Relaxed structures from a DFT study of Ti on Hf's site in HfZrO4 (P-1)

They can include metastable forms and reference structures, such as a clean host or a free molecule. Learned potentials proposed many of the starting structures, and made any amorphous part.

A periodic cell (Hf11O48TiZr12, charge +1, net moment 1 μB), relaxed in DD-RSH-CAM:
72
Lattice="-6.0065 5.1987 -5.2178 -6.0416 -5.2094 -5.2139 -3.3502 0.0228 10.493" pbc="T T T"
O -8.568 -0.897 -7.077
Zr -10.216 0.185 -6.676
Hf -7.331 -2.384 -6.282
Hf -7.347 2.788 -6.318
O -9.044 1.667 -5.975
O -10.928 -1.279 -5.328
O -11.367 1.268 -5.052
O -6.231 1.256 -5.088
O -6.171 -3.891 -4.99
O -8.134 -1.685 -4.462
O -8.12 3.486 -4.454
Hf -9.821 -2.813 -4.095
Hf -9.797 2.362 -4.107
Zr -6.886 -0.282 -3.698
Zr -12.071 -0.22 -3.664
O -8.592 0.881 -3.376
O -5.386 -1.661 -2.819
O -10.491 -1.335 -2.702
O -5.354 3.813 -2.74
O -5.765 1.261 -2.459
O -10.908 1.353 -2.448
O -6.043 -4.05 -2.265
O -12.799 -0.877 -1.779
O -7.636 -0.881 -1.81
O -2.528 -0.925 -1.848
O -7.632 4.319 -1.821
Zr -9.35 0.23 -1.498
Zr -4.17 0.233 -1.481
Zr -14.485 0.231 -1.432
Hf -6.45 2.804 -1.077
Hf -6.493 -2.34 -1.017
O -8.174 1.725 -0.758
O -2.997 1.691 -0.757
O -8.187 -3.474 -0.721
O -10.054 -1.237 -0.075
O -4.914 -1.246 -0.119
O -10.503 1.304 0.17
O -5.334 1.3 0.158
O -12.388 -1.652 0.825
O -7.237 -1.667 0.821
O -7.211 3.513 0.792
Hf -8.937 -2.798 1.148
Hf -8.914 2.404 1.123
Zr -0.918 -0.255 1.478
Zr -11.182 -0.191 1.545
Zr -6.019 -0.187 1.555
O -2.599 0.899 1.838
O -7.74 -4.275 1.9
O -7.72 0.928 1.868
O -13.066 1.041 1.887
O -9.632 -1.317 2.518
O -4.455 -1.336 2.507
O -9.57 3.879 2.526
O -10.049 -3.859 2.827
O -10.055 1.352 2.772
O -4.89 1.359 2.783
O -6.765 -0.875 3.42
Zr -8.459 0.246 3.743
Zr -3.317 0.246 3.729
Hf -5.548 -2.355 4.134
Hf -5.561 2.841 4.177
O -7.281 -3.433 4.497
O -7.263 1.727 4.491
O -9.111 -1.256 5.123
O -4.04 -1.241 5.133
O -9.157 3.943 5.131
O -4.456 1.306 5.41
O -6.388 -1.69 6.022
Ti -7.879 -2.739 6.191
Hf -8.024 2.387 6.362
Zr -5.121 -0.188 6.793
O -6.819 0.91 7.11

A periodic cell (Hf11O48TiZr12, charge +2), relaxed in HSE06:
72
Lattice="-6.0065 5.1987 -5.2178 -6.0416 -5.2094 -5.2139 -3.3502 0.0228 10.493" pbc="T T T"
O -8.605 -0.795 -7.146
Zr -10.325 0.146 -6.587
Hf -7.399 -2.381 -6.32
Hf -7.388 2.785 -6.29
O -9.09 1.702 -6.031
O -10.959 -1.285 -5.268
O -6.238 -3.843 -5.119
O -6.247 1.263 -5.104
O -11.391 1.269 -5.028
O -8.168 -1.641 -4.502
O -8.115 3.508 -4.426
Hf -9.825 -2.812 -4.088
Ti -4.816 -2.599 -4.132
Hf -9.81 2.407 -4.106
Zr -6.948 -0.199 -3.7
Zr -12.08 -0.216 -3.592
O -8.633 0.918 -3.374
O -5.353 -1.365 -2.776
O -10.495 -1.34 -2.678
O -5.291 3.877 -2.702
O -5.602 -3.831 -2.515
O -5.817 1.359 -2.466
O -10.93 1.374 -2.41
O -12.848 -0.954 -1.765
O -7.655 -0.929 -1.826
O -2.533 -0.894 -1.808
O -7.614 4.315 -1.821
Zr -14.591 0.154 -1.451
Zr -9.344 0.226 -1.484
Zr -4.232 0.242 -1.49
Hf -6.457 -2.39 -1.056
Hf -6.475 2.814 -1.052
O -3.045 1.746 -0.778
O -8.105 -3.548 -0.683
O -8.146 1.715 -0.725
O -13.099 1.445 -0.43
O -10.021 -1.28 -0.071
O -4.914 -1.28 -0.113
O -10.446 1.282 0.175
O -5.345 1.287 0.169
O -12.337 -1.733 0.842
O -7.244 -1.677 0.779
O -7.265 3.561 0.805
O -13.063 0.972 0.945
Hf -8.912 -2.829 1.144
Hf -8.905 2.391 1.153
Zr -11.081 -0.255 1.495
Zr -0.856 -0.193 1.524
Zr -6.027 -0.229 1.554
O -7.715 0.922 1.899
O -2.531 0.978 1.873
O -7.69 -4.168 2.065
O -9.607 -1.356 2.536
O -4.439 -1.332 2.531
O -9.577 3.873 2.558
O -10.109 -3.868 2.784
O -4.891 1.347 2.777
O -10.072 1.35 2.768
O -6.81 -1 3.438
Zr -3.312 0.244 3.734
Zr -8.463 0.242 3.757
Hf -5.512 -2.353 4.194
Hf -5.568 2.805 4.181
O -7.251 1.687 4.514
O -9.118 -1.304 5.167
O -4.073 -1.275 5.162
O -9.156 3.93 5.18
O -4.426 1.282 5.389
O -6.491 -1.721 6.075
Hf -8.027 2.409 6.373
Zr -5.185 -0.197 6.803
O -6.863 0.916 7.108

A periodic cell (Hf11O48TiZr12), relaxed in HSE06:
72
Lattice="-6.0065 5.1987 -5.2178 -6.0416 -5.2094 -5.2139 -3.3502 0.0228 10.493" pbc="T T T"
O -8.551 -0.883 -7.05
Zr -10.27 0.225 -6.714
Hf -7.352 -2.382 -6.289
Hf -7.345 2.809 -6.293
O -9.055 1.72 -6
O -10.937 -1.278 -5.321
O -6.214 -3.889 -5.056
O -11.37 1.276 -5.064
O -6.241 1.282 -5.093
O -8.136 -1.718 -4.432
O -8.095 3.483 -4.415
Hf -9.832 -2.821 -4.118
Hf -9.793 2.384 -4.108
Zr -6.886 -0.263 -3.707
Zr -12.055 -0.219 -3.661
O -8.623 0.88 -3.391
O -5.314 -1.434 -2.779
O -10.479 -1.352 -2.702
O -5.325 3.841 -2.721
O -5.833 -3.888 -2.453
O -5.802 1.333 -2.475
O -10.938 1.356 -2.443
O -12.78 -0.867 -1.754
O -7.623 -0.896 -1.8
O -2.51 -0.891 -1.81
O -7.639 4.312 -1.787
Zr -9.346 0.224 -1.499
Zr -4.226 0.213 -1.511
Zr -14.502 0.242 -1.444
Hf -6.457 -2.404 -1.082
Hf -6.457 2.817 -1.067
O -8.183 -3.482 -0.756
O -8.171 1.732 -0.759
O -3.028 1.715 -0.782
O -10.038 -1.268 -0.082
O -4.906 -1.278 -0.119
O -5.355 1.279 0.139
O -10.492 1.286 0.166
O -12.367 -1.697 0.839
O -7.223 -1.722 0.814
O -7.215 3.49 0.822
Hf -8.931 -2.81 1.12
Hf -8.921 2.392 1.13
Zr -6.031 -0.224 1.541
Zr -0.879 -0.193 1.534
Zr -11.156 -0.212 1.558
O -7.747 0.892 1.843
O -2.61 0.901 1.831
O -12.92 0.97 1.834
O -7.751 -4.286 1.879
O -9.591 -1.341 2.521
O -4.451 -1.346 2.512
O -9.564 3.862 2.538
O -10.073 -3.847 2.798
O -10.058 1.363 2.781
O -4.92 1.361 2.763
O -6.756 -0.879 3.454
Zr -3.345 0.229 3.726
Zr -8.473 0.235 3.756
Hf -5.595 -2.382 4.182
Hf -5.564 2.831 4.171
O -7.311 -3.444 4.529
O -7.276 1.748 4.472
O -4.059 -1.269 5.15
O -9.158 -1.242 5.133
O -9.132 3.959 5.159
O -4.464 1.29 5.385
O -6.405 -1.747 6.083
Ti -7.96 -2.843 6.349
Hf -8.031 2.406 6.359
Zr -5.149 -0.213 6.794
O -6.852 0.904 7.076

A periodic cell (Hf11O48TiZr12, charge -1, atomic moments summing to 0.9 μB), relaxed in HSE06:
72
Lattice="-6.0065 5.1987 -5.2178 -6.0416 -5.2094 -5.2139 -3.3502 0.0228 10.493" pbc="T T T"
O -8.54 -0.894 -7.017
Zr -10.25 0.24 -6.746
Hf -7.345 -2.404 -6.29
Hf -7.339 2.816 -6.293
O -9.049 1.732 -5.985
O -10.938 -1.276 -5.323
O -6.297 -3.938 -5.121
O -11.367 1.281 -5.066
O -6.241 1.276 -5.086
O -8.128 -1.734 -4.413
O -8.087 3.479 -4.407
Hf -9.834 -2.821 -4.122
Hf -9.792 2.384 -4.1
Zr -6.891 -0.263 -3.687
Zr -12.051 -0.217 -3.663
O -8.625 0.882 -3.384
O -10.478 -1.354 -2.707
O -5.342 -1.356 -2.701
O -5.322 3.842 -2.724
O -5.859 -3.884 -2.453
O -5.812 1.35 -2.473
O -10.938 1.352 -2.445
O -12.777 -0.873 -1.757
O -7.655 -0.904 -1.788
O -2.502 -0.878 -1.795
O -7.635 4.316 -1.785
Zr -9.36 0.226 -1.492
Zr -4.239 0.207 -1.517
Zr -14.505 0.251 -1.455
Hf -6.453 -2.396 -1.081
Hf -6.452 2.824 -1.071
O -8.185 -3.476 -0.761
O -8.164 1.729 -0.758
O -3.048 1.734 -0.789
O -10.043 -1.274 -0.09
O -4.9 -1.277 -0.093
O -5.362 1.274 0.138
O -10.481 1.284 0.169
O -12.356 -1.728 0.842
O -7.227 -1.721 0.815
O -7.206 3.482 0.825
Hf -8.946 -2.806 1.12
Hf -8.919 2.392 1.132
Zr -0.866 -0.187 1.525
Zr -11.189 -0.202 1.582
Zr -6.029 -0.227 1.55
O -7.743 0.892 1.841
O -2.617 0.889 1.819
O -7.755 -4.298 1.851
O -12.879 0.902 1.874
O -9.581 -1.338 2.529
O -4.45 -1.347 2.519
O -9.558 3.862 2.536
O -10.063 -3.828 2.771
O -10.048 1.37 2.79
O -4.923 1.361 2.756
O -6.76 -0.877 3.451
Zr -3.341 0.231 3.722
Zr -8.485 0.229 3.752
Hf -5.599 -2.378 4.2
Hf -5.566 2.828 4.167
O -7.306 -3.458 4.49
O -7.279 1.741 4.47
O -4.001 -1.269 5.135
O -9.166 -1.239 5.144
O -9.117 3.945 5.157
O -4.467 1.285 5.369
O -6.317 -1.704 6.057
Ti -8.018 -2.807 6.32
Hf -8.031 2.403 6.364
Zr -5.145 -0.224 6.781
O -6.859 0.901 7.077

A periodic cell (Hf11O48TiZr12, charge -2, atomic moments summing to 1.7 μB), relaxed in HSE06:
72
Lattice="-6.0065 5.1987 -5.2178 -6.0416 -5.2094 -5.2139 -3.3502 0.0228 10.493" pbc="T T T"
O -8.527 -0.899 -7.003
Zr -10.232 0.254 -6.759
Hf -7.34 -2.408 -6.284
Hf -7.33 2.83 -6.282
O -9.035 1.741 -5.983
O -10.94 -1.268 -5.323
O -6.386 -3.966 -5.181
O -11.355 1.297 -5.057
O -6.241 1.292 -5.079
O -8.135 -1.737 -4.403
O -8.075 3.486 -4.4
Hf -9.832 -2.82 -4.134
Hf -9.781 2.39 -4.098
Zr -6.887 -0.27 -3.682
Zr -12.046 -0.213 -3.674
O -8.617 0.886 -3.377
O -10.478 -1.356 -2.713
O -5.315 3.846 -2.724
O -5.371 -1.292 -2.628
O -5.815 1.369 -2.471
O -5.906 -3.908 -2.417
O -10.928 1.347 -2.448
O -12.775 -0.889 -1.773
O -7.687 -0.922 -1.788
O -2.495 -0.867 -1.787
O -7.637 4.307 -1.79
Zr -9.36 0.224 -1.485
Zr -4.247 0.205 -1.509
Zr -14.497 0.262 -1.453
Hf -6.451 -2.389 -1.07
Hf -6.448 2.835 -1.071
O -8.188 -3.474 -0.766
O -8.156 1.723 -0.76
O -3.067 1.757 -0.805
O -10.043 -1.281 -0.096
O -4.89 -1.275 -0.067
O -5.368 1.272 0.139
O -10.472 1.281 0.171
O -12.341 -1.755 0.847
O -7.227 -1.721 0.821
O -7.2 3.478 0.826
Hf -8.95 -2.809 1.11
Hf -8.918 2.394 1.124
Zr -0.846 -0.163 1.518
Zr -11.196 -0.204 1.589
Zr -6.028 -0.226 1.552
O -7.761 -4.313 1.825
O -7.743 0.894 1.841
O -2.627 0.887 1.814
O -12.859 0.829 1.89
O -9.564 -1.342 2.529
O -4.449 -1.348 2.525
O -9.56 3.854 2.537
O -10.054 -3.818 2.747
O -10.042 1.372 2.796
O -4.927 1.358 2.756
O -6.759 -0.873 3.45
Zr -3.333 0.225 3.722
Zr -8.491 0.23 3.761
Hf -5.609 -2.381 4.222
Hf -5.567 2.825 4.169
O -7.277 -3.494 4.423
O -7.279 1.739 4.467
O -3.965 -1.267 5.131
O -9.204 -1.198 5.132
O -9.096 3.944 5.16
O -4.468 1.278 5.358
O -6.274 -1.692 6.048
Ti -8.088 -2.801 6.332
Hf -8.029 2.403 6.366
Zr -5.143 -0.232 6.77
O -6.868 0.891 7.077

A periodic cell (Hf11O48TiZr12, charge +1, atomic moments summing to 0.9 μB), relaxed in HSE06:
72
Lattice="-6.0065 5.1987 -5.2178 -6.0416 -5.2094 -5.2139 -3.3502 0.0228 10.493" pbc="T T T"
O -8.551 -0.887 -7.05
Zr -10.231 0.191 -6.679
Hf -7.334 -2.384 -6.279
Hf -7.342 2.789 -6.309
O -9.052 1.696 -5.992
O -10.922 -1.285 -5.318
O -11.373 1.274 -5.056
O -6.24 1.264 -5.094
O -6.191 -3.893 -5.02
O -8.129 -1.713 -4.441
O -8.109 3.464 -4.43
Hf -9.827 -2.813 -4.101
Hf -9.797 2.365 -4.11
Zr -6.888 -0.278 -3.695
Zr -12.064 -0.222 -3.662
O -8.614 0.866 -3.4
O -5.373 -1.66 -2.796
O -10.473 -1.347 -2.693
O -5.337 3.806 -2.732
O -5.783 1.276 -2.464
O -10.924 1.362 -2.456
O -6.053 -4.029 -2.278
O -12.775 -0.86 -1.753
O -7.615 -0.866 -1.781
O -2.508 -0.913 -1.824
O -7.596 4.355 -1.785
Zr -9.354 0.231 -1.496
Zr -4.181 0.229 -1.483
Zr -14.492 0.23 -1.441
Hf -6.442 2.802 -1.071
Hf -6.495 -2.351 -1.009
O -3.008 1.712 -0.776
O -8.181 1.758 -0.78
O -8.205 -3.446 -0.737
O -4.907 -1.257 -0.11
O -10.047 -1.243 -0.065
O -5.343 1.302 0.148
O -10.509 1.308 0.163
O -12.381 -1.68 0.844
O -7.231 -1.7 0.844
O -7.202 3.485 0.812
Hf -8.942 -2.798 1.145
Hf -8.916 2.405 1.118
Zr -0.907 -0.247 1.479
Zr -11.174 -0.197 1.552
Zr -6.017 -0.193 1.553
O -7.745 0.908 1.838
O -2.622 0.885 1.814
O -7.766 -4.297 1.866
O -13.063 1.009 1.864
O -9.613 -1.328 2.527
O -4.435 -1.343 2.513
O -9.552 3.867 2.532
O -10.069 -3.847 2.816
O -10.07 1.363 2.768
O -4.911 1.37 2.775
O -6.741 -0.859 3.447
Zr -8.463 0.247 3.743
Zr -3.33 0.252 3.728
Hf -5.538 -2.356 4.133
Hf -5.56 2.842 4.181
O -7.281 -3.415 4.459
O -7.271 1.753 4.473
O -9.116 -1.254 5.132
O -4.027 -1.244 5.14
O -9.143 3.938 5.14
O -4.468 1.313 5.399
O -6.366 -1.708 6.033
Ti -7.878 -2.744 6.191
Hf -8.029 2.387 6.359
Zr -5.112 -0.186 6.796
O -6.847 0.885 7.082

A periodic cell (Hf11O48TiZr12, charge +2), relaxed in DD-RSH-CAM:
72
Lattice="-6.0065 5.1987 -5.2178 -6.0416 -5.2094 -5.2139 -3.3502 0.0228 10.493" pbc="T T T"
O -8.613 -0.826 -7.169
Zr -10.322 0.139 -6.583
Hf -7.401 -2.383 -6.319
Hf -7.397 2.794 -6.289
O -9.072 1.679 -6.008
O -10.983 -1.29 -5.273
O -6.213 -3.828 -5.11
O -6.224 1.259 -5.098
O -11.368 1.262 -5.02
O -8.191 -1.61 -4.519
O -8.129 3.517 -4.439
Hf -9.82 -2.815 -4.082
Ti -4.82 -2.595 -4.136
Hf -9.808 2.401 -4.103
Zr -6.955 -0.197 -3.697
Zr -12.083 -0.219 -3.598
O -8.621 0.936 -3.355
O -5.378 -1.377 -2.783
O -10.51 -1.341 -2.682
O -5.306 3.875 -2.71
O -5.595 -3.846 -2.499
O -5.811 1.362 -2.451
O -10.916 1.378 -2.401
O -12.854 -0.963 -1.787
O -7.661 -0.939 -1.837
O -2.554 -0.91 -1.828
O -7.636 4.291 -1.846
Zr -14.587 0.152 -1.457
Zr -9.339 0.231 -1.483
Zr -4.233 0.253 -1.482
Hf -6.461 -2.393 -1.058
Hf -6.486 2.819 -1.052
O -8.088 -3.571 -0.664
O -8.135 1.705 -0.707
O -3.021 1.721 -0.742
O -13.084 1.424 -0.418
O -10.03 -1.276 -0.079
O -4.922 -1.281 -0.128
O -10.427 1.277 0.181
O -5.325 1.28 0.18
O -12.362 -1.707 0.809
O -7.241 -1.68 0.764
O -7.28 3.572 0.795
O -13.027 1.012 0.964
Hf -8.906 -2.833 1.142
Hf -8.9 2.384 1.154
Zr -11.08 -0.262 1.49
Zr -0.862 -0.196 1.526
Zr -6.033 -0.236 1.552
O -7.71 0.924 1.913
O -2.507 1.007 1.899
O -7.682 -4.154 2.077
O -9.612 -1.366 2.527
O -4.46 -1.333 2.519
O -9.589 3.87 2.547
O -10.1 -3.877 2.792
O -10.062 1.354 2.777
O -4.868 1.354 2.782
O -6.82 -1.008 3.422
Zr -3.311 0.245 3.736
Zr -8.459 0.246 3.755
Hf -5.522 -2.348 4.191
Hf -5.57 2.815 4.176
O -7.241 1.683 4.518
O -9.138 -1.302 5.163
O -4.092 -1.273 5.151
O -9.178 3.942 5.176
O -4.41 1.28 5.396
O -6.507 -1.689 6.051
Hf -8.025 2.407 6.37
Zr -5.189 -0.197 6.802
O -6.852 0.946 7.135

A periodic cell (Hf11O48TiZr12), relaxed in DD-RSH-CAM:
72
Lattice="-6.0065 5.1987 -5.2178 -6.0416 -5.2094 -5.2139 -3.3502 0.0228 10.493" pbc="T T T"
O -8.566 -0.895 -7.078
Zr -10.273 0.227 -6.709
Hf -7.364 -2.371 -6.296
Hf -7.354 2.816 -6.292
O -9.043 1.698 -5.971
O -10.952 -1.28 -5.333
O -6.214 1.29 -5.084
O -6.174 -3.873 -5.04
O -11.354 1.269 -5.048
O -8.152 -1.705 -4.45
O -8.115 3.506 -4.434
Hf -9.829 -2.829 -4.113
Hf -9.787 2.376 -4.104
Zr -6.89 -0.268 -3.71
Zr -12.065 -0.226 -3.66
O -8.604 0.896 -3.368
O -5.331 -1.436 -2.8
O -10.503 -1.354 -2.711
O -5.338 3.834 -2.732
O -5.791 1.327 -2.458
O -5.835 -3.904 -2.426
O -10.917 1.356 -2.431
O -12.807 -0.895 -1.779
O -7.643 -0.929 -1.828
O -2.523 -0.911 -1.835
O -7.65 4.287 -1.818
Zr -9.341 0.226 -1.498
Zr -4.224 0.215 -1.508
Zr -14.498 0.253 -1.438
Hf -6.461 -2.403 -1.088
Hf -6.461 2.816 -1.07
O -3.018 1.698 -0.756
O -8.167 -3.505 -0.733
O -8.153 1.705 -0.735
O -10.053 -1.263 -0.095
O -4.919 -1.281 -0.136
O -10.479 1.287 0.18
O -5.34 1.272 0.154
O -12.375 -1.678 0.812
O -7.241 -1.7 0.787
O -7.233 3.509 0.797
Hf -8.929 -2.813 1.122
Hf -8.917 2.388 1.133
Zr -6.039 -0.23 1.54
Zr -0.876 -0.195 1.533
Zr -11.159 -0.211 1.553
O -7.743 -4.268 1.902
O -7.731 0.92 1.875
O -2.591 0.918 1.85
O -12.917 0.992 1.858
O -9.604 -1.338 2.501
O -4.475 -1.348 2.5
O -9.574 3.866 2.521
O -10.058 -3.844 2.813
O -10.045 1.368 2.792
O -4.895 1.361 2.772
O -6.779 -0.903 3.432
Zr -3.337 0.233 3.725
Zr -8.473 0.245 3.759
Hf -5.595 -2.375 4.178
Hf -5.567 2.837 4.168
O -7.252 1.726 4.497
O -7.279 -3.469 4.556
O -4.071 -1.265 5.131
O -9.193 -1.223 5.114
O -9.158 3.974 5.152
O -4.448 1.288 5.398
O -6.419 -1.725 6.064
Ti -7.944 -2.846 6.342
Hf -8.02 2.401 6.365
Zr -5.147 -0.216 6.79
O -6.829 0.929 7.104

A periodic cell (Hf11O48TiZr12, charge -1, atomic moments summing to 0.9 μB), relaxed in DD-RSH-CAM:
72
Lattice="-6.0065 5.1987 -5.2178 -6.0416 -5.2094 -5.2139 -3.3502 0.0228 10.493" pbc="T T T"
O -8.559 -0.924 -7.043
Zr -10.252 0.237 -6.735
Hf -7.357 -2.403 -6.285
Hf -7.35 2.822 -6.29
O -9.033 1.705 -5.957
O -10.952 -1.281 -5.332
O -6.275 -3.943 -5.124
O -6.216 1.275 -5.08
O -11.352 1.279 -5.049
O -8.149 -1.716 -4.431
O -8.11 3.507 -4.43
Hf -9.831 -2.829 -4.12
Hf -9.787 2.378 -4.099
Zr -6.893 -0.27 -3.691
Zr -12.06 -0.22 -3.666
O -8.602 0.901 -3.36
O -10.503 -1.354 -2.715
O -5.354 -1.363 -2.712
O -5.337 3.837 -2.736
O -5.8 1.348 -2.458
O -5.854 -3.896 -2.432
O -10.913 1.353 -2.436
O -12.804 -0.9 -1.786
O -7.667 -0.928 -1.817
O -2.524 -0.911 -1.829
O -7.647 4.288 -1.818
Zr -9.35 0.228 -1.487
Zr -4.24 0.206 -1.513
Zr -14.503 0.257 -1.45
Hf -6.457 -2.395 -1.083
Hf -6.458 2.827 -1.072
O -3.031 1.701 -0.758
O -8.167 -3.497 -0.738
O -8.146 1.707 -0.736
O -10.058 -1.27 -0.1
O -4.912 -1.282 -0.106
O -5.349 1.268 0.149
O -10.467 1.285 0.183
O -12.376 -1.696 0.812
O -7.245 -1.697 0.791
O -7.226 3.508 0.8
Hf -8.941 -2.805 1.119
Hf -8.916 2.393 1.129
Zr -6.037 -0.23 1.545
Zr -0.869 -0.187 1.52
Zr -11.195 -0.201 1.579
O -2.596 0.915 1.844
O -7.747 -4.274 1.88
O -12.866 0.92 1.917
O -7.729 0.922 1.875
O -9.594 -1.333 2.514
O -4.473 -1.346 2.51
O -9.573 3.864 2.521
O -10.051 -3.823 2.782
O -10.033 1.374 2.803
O -4.898 1.363 2.766
O -6.782 -0.9 3.424
Zr -3.328 0.234 3.724
Zr -8.479 0.235 3.76
Hf -5.598 -2.366 4.201
Hf -5.57 2.836 4.166
O -7.279 -3.478 4.506
O -7.253 1.719 4.493
O -4.005 -1.263 5.123
O -9.196 -1.234 5.131
O -9.141 3.946 5.15
O -4.452 1.288 5.381
O -6.324 -1.668 6.022
Ti -8.008 -2.811 6.314
Hf -8.023 2.397 6.363
Zr -5.147 -0.225 6.771
O -6.838 0.931 7.109

A periodic cell (Hf11O48TiZr12, charge -2, atomic moments summing to 1.8 μB), relaxed in DD-RSH-CAM:
72
Lattice="-6.0065 5.1987 -5.2178 -6.0416 -5.2094 -5.2139 -3.3502 0.0228 10.493" pbc="T T T"
O -8.551 -0.944 -7.028
Zr -10.228 0.25 -6.76
Hf -7.347 -2.413 -6.28
Hf -7.342 2.833 -6.286
O -9.02 1.711 -5.951
O -10.953 -1.272 -5.335
O -6.36 -3.961 -5.17
O -6.217 1.3 -5.072
O -11.344 1.293 -5.045
O -8.153 -1.722 -4.42
O -8.1 3.51 -4.424
Hf -9.827 -2.831 -4.126
Hf -9.782 2.383 -4.095
Zr -6.897 -0.266 -3.685
Zr -12.053 -0.22 -3.672
O -8.597 0.904 -3.361
O -10.501 -1.362 -2.722
O -5.329 3.845 -2.736
O -5.388 -1.275 -2.632
O -5.802 1.374 -2.458
O -5.891 -3.912 -2.408
O -10.905 1.345 -2.443
O -12.801 -0.917 -1.798
O -7.701 -0.938 -1.813
O -2.522 -0.903 -1.817
O -7.651 4.283 -1.82
Zr -9.356 0.226 -1.487
Zr -4.249 0.205 -1.511
Zr -14.492 0.271 -1.448
Hf -6.457 -2.388 -1.077
Hf -6.455 2.837 -1.078
O -3.047 1.718 -0.765
O -8.17 -3.498 -0.743
O -8.14 1.703 -0.743
O -10.058 -1.284 -0.109
O -4.904 -1.281 -0.077
O -5.355 1.263 0.149
O -10.456 1.278 0.182
O -12.366 -1.718 0.808
O -7.246 -1.699 0.791
O -7.218 3.501 0.798
Hf -8.943 -2.811 1.116
Hf -8.914 2.393 1.125
Zr -0.851 -0.166 1.516
Zr -11.199 -0.209 1.59
Zr -6.036 -0.234 1.554
O -2.603 0.908 1.84
O -7.747 -4.291 1.852
O -12.825 0.859 1.931
O -7.726 0.919 1.867
O -4.474 -1.353 2.521
O -9.577 -1.338 2.513
O -9.573 3.855 2.524
O -10.042 -3.815 2.762
O -10.027 1.375 2.808
O -4.905 1.354 2.763
O -6.788 -0.903 3.422
Zr -3.326 0.225 3.723
Zr -8.489 0.236 3.76
Hf -5.615 -2.375 4.216
Hf -5.574 2.828 4.161
O -7.249 -3.521 4.446
O -7.255 1.711 4.491
O -3.966 -1.269 5.122
O -9.233 -1.188 5.124
O -9.119 3.947 5.153
O -4.451 1.278 5.371
O -6.284 -1.64 6.009
Ti -8.072 -2.777 6.341
Hf -8.022 2.402 6.368
Zr -5.139 -0.226 6.773
O -6.843 0.928 7.11

A periodic cell (Hf11O48TiZr12, charge +1, atomic moments summing to 0.9 μB), relaxed in DD-RSH-CAM:
72
Lattice="-6.0065 5.1987 -5.2178 -6.0416 -5.2094 -5.2139 -3.3502 0.0228 10.493" pbc="T T T"
O -8.555 -0.903 -7.078
Zr -10.21 0.182 -6.672
Hf -7.337 -2.379 -6.282
Hf -7.353 2.792 -6.317
O -9.041 1.673 -5.965
O -10.932 -1.287 -5.333
O -11.359 1.266 -5.052
O -6.216 1.261 -5.086
O -6.161 -3.895 -5
O -8.146 -1.692 -4.463
O -8.143 3.484 -4.462
Hf -9.822 -2.815 -4.094
Hf -9.8 2.358 -4.109
Zr -6.889 -0.287 -3.695
Zr -12.076 -0.226 -3.664
O -8.595 0.888 -3.376
O -5.394 -1.661 -2.807
O -10.501 -1.345 -2.703
O -5.353 3.798 -2.745
O -5.77 1.256 -2.448
O -10.905 1.367 -2.45
O -6.046 -4.051 -2.258
O -2.514 -0.927 -1.851
O -12.806 -0.892 -1.781
O -7.647 -0.905 -1.814
O -7.636 4.295 -1.83
Zr -9.352 0.236 -1.498
Zr -4.169 0.237 -1.476
Zr -14.489 0.234 -1.432
Hf -6.45 2.802 -1.076
Hf -6.498 -2.336 -1.009
O -8.169 -3.481 -0.703
O -8.153 1.715 -0.748
O -2.995 1.702 -0.747
O -10.059 -1.234 -0.081
O -4.924 -1.246 -0.121
O -10.498 1.32 0.172
O -5.326 1.307 0.164
O -12.388 -1.659 0.817
O -7.249 -1.669 0.82
O -7.223 3.513 0.777
Hf -8.935 -2.799 1.148
Hf -8.913 2.407 1.117
Zr -0.922 -0.267 1.476
Zr -11.172 -0.193 1.541
Zr -6.025 -0.187 1.558
O -2.597 0.91 1.837
O -7.75 -4.27 1.9
O -7.732 0.941 1.874
O -13.054 1.039 1.894
O -9.624 -1.323 2.509
O -4.463 -1.343 2.504
O -9.56 3.873 2.515
O -10.05 -3.842 2.828
O -10.061 1.366 2.776
O -4.886 1.371 2.785
O -6.773 -0.885 3.423
Zr -8.464 0.257 3.747
Zr -3.315 0.252 3.728
Hf -5.546 -2.347 4.13
Hf -5.563 2.847 4.178
O -7.255 -3.445 4.494
O -7.245 1.728 4.499
O -9.133 -1.251 5.119
O -4.042 -1.235 5.125
O -9.175 3.937 5.132
O -4.45 1.322 5.414
O -6.378 -1.686 6.009
Ti -7.874 -2.741 6.192
Hf -8.016 2.381 6.36
Zr -5.111 -0.185 6.789
O -6.818 0.919 7.114
